Crystal record: MgCoSn2O6 (R3)

This crystal was derived from MgFeSn2O6 (R3; itself a constructed crystal) by replacing Fe by Co.

How was it computed?
We optimised the atoms and lattice with plane-wave r2SCAN in our DFT code, keeping the symmetry. We then ran the hybrid HSE06 (our DFT code) on the result. For comparison we relaxed it with PBEsol (our DFT code).

Computing times, on virtual CPUs of a shared AMD EPYC server
Method | k-points | One run
r2SCAN (our DFT code) | 8×8×8 | 3.9 min on 1 CPU
r2SCAN (VASP) | 8×8×8 | not given
PBEsol (our DFT code) | 8×8×8 | 2.3 min on 1 CPU
r2SCAN+rVV10 (our DFT code) | 8×8×8 | 2.5 min on 1 CPU
HSE06 (our DFT code) | 8×8×8 | 2.6 min on 16 CPUs
HSE06 (VASP) | 4×4×4 | not given
PBEsol+DMFT (w2dynamics) | 8×8×8 | not given
One run is the wall time to compute the 10-atom cell from scratch, at fixed geometry with those k-points, plus any analysis of its bands, orbitals and charges, which differs between methods. DMFT's k-points and times are for primitive cells, which can have fewer atoms, and one run covers its bands and all the iterations of its loop.

Bulk MgCoSn2O6 was computed with parallel spins. At its relaxed geometry under PBEsol, the lower of two antiparallel starts ends within 15 meV per magnetic atom, so the true order is left open.

Where are the atoms?
The crystal is trigonal (R3). Its primitive cell in JSON:
{"lattice_angstrom": [[2.6397, 1.524, 4.6896], [-2.6397, 1.524, 4.6896], [0.0, -3.0481, 4.6896]], "species": ["O", "O", "O", "O", "O", "O", "Mg", "Co", "Sn", "Sn"], "fractional": [[0.3045, 0.9085, 0.6013], [0.9085, 0.6013, 0.3045], [0.6013, 0.3045, 0.9085], [0.8041, 0.1158, 0.4027], [0.1158, 0.4027, 0.8041], [0.4027, 0.8041, 0.1158], [0.0004, 0.0004, 0.0004], [0.7166, 0.7166, 0.7166], [0.505, 0.505, 0.505], [0.2096, 0.2096, 0.2096]]}

What does the calculation predict?
Property | r2SCAN | HSE06 | PBEsol
Band gap (eV) | 1.15 | 2.94 | 0.03
Formation energy (eV/atom) | −1.914 | n/a | −1.678
Spin moment per atom (μB) | 0.30 | 0.30 | 0.30
Volume per atom (Å³) | 11.32 | n/a | 11.30

In r2SCAN the valence edge is mainly Co d; the conduction edge is mainly Sn s and O s. Dynamical mean-field theory (PBEsol+DMFT in w2dynamics; U = 8.1 eV and J = 0.88 eV on Co d; a static U of 8 eV on O p) describes the paramagnet at 600 K. Such results depend on U and J, and a gap is typically 0.6 eV off. The paramagnet is an insulator, whose gap is set by a wide band with few states. It has a gap of about 2.5 eV and unscreened d moments of up to 2.9 μB.

What is known of its stability?
At 0 K, the machine-learned potential SevenNet-l3i5 finds no imaginary vibration in a supercell of 80 atoms.